Relaxed surfaces of LaVO4 (I41/amd)

Miller indices refer to the conventional cell with roughly a = 7.5 Å, c = 6.5 Å. A slab's termination, or an adsorbate's site, needn't be the most stable one. Unless it was free, the lattice is the bulk crystal's, which may come from another functional.

A (101) slab (6 La, 24 O and 6 V atoms), relaxed in r2SCAN:
36
Lattice="6.2118 0 0 -1.723 5.9681 0 0 0 29.1737" pbc="T T F"
La 1.587 1.143 8.117
O 3.34 2.743 8.155
O -1.187 4.983 8.155
O 1.717 5.717 8.707
O -0.166 2.461 8.932
V 4.645 3.515 8.926
O 1.878 0.924 10.409
V 1.553 5.84 10.362
O 4.415 3.687 10.63
O 4.662 0.495 11.148
O 1.339 4.335 11.148
La 0.116 2.249 11.522
La 3.295 4.53 12.739
O 0.521 0.292 13.159
O 2.109 2.403 13.159
O 5.207 3.092 13.511
O 1.535 5.854 13.904
V 1.892 0.913 13.962
V 5 3.248 15.212
O 3.634 4.275 15.27
O 1.685 1.069 15.663
O 4.784 1.757 16.014
O 0.16 3.869 16.014
La 1.875 5.598 16.435
La 0.564 1.912 17.651
O 2.23 3.666 18.026
O 3.83 5.793 18.026
O 2.477 0.473 18.544
O 5.014 3.237 18.765
V 3.616 4.288 18.811
V 2.247 0.646 20.248
O 0.847 1.699 20.242
O 3.452 4.412 20.466
O 3.552 1.418 21.019
O 0.145 5.146 21.019
La 5.305 3.018 21.057

A (110) slab (4 La, 16 O and 4 V atoms), relaxed in r2SCAN:
24
Lattice="6.2118 0 0 -2.7657 5.5622 0 0 0 25.4292" pbc="T T F"
O 0.641 0.033 7.822
O 4.188 2.748 7.822
V -2.074 4.172 8.723
La 2.414 1.391 8.842
O 2.697 3.778 9.652
O -0.634 4.566 9.652
O 4.132 0.977 10.465
O 0.697 1.804 10.465
V -0.691 1.391 11.391
La 1.032 4.172 11.37
O -0.903 2.795 12.33
O 2.967 5.549 12.33
O 2.203 2.795 13.099
O -0.139 5.549 13.099
V 2.414 1.391 14.038
La -2.074 4.172 14.059
O 1.026 0.977 14.964
O 3.803 1.804 14.964
O -0.409 3.778 15.778
O 2.472 4.566 15.778
La -0.691 1.391 16.587
V 1.032 4.172 16.706
O 3.747 0.033 17.607
O 1.082 2.748 17.607
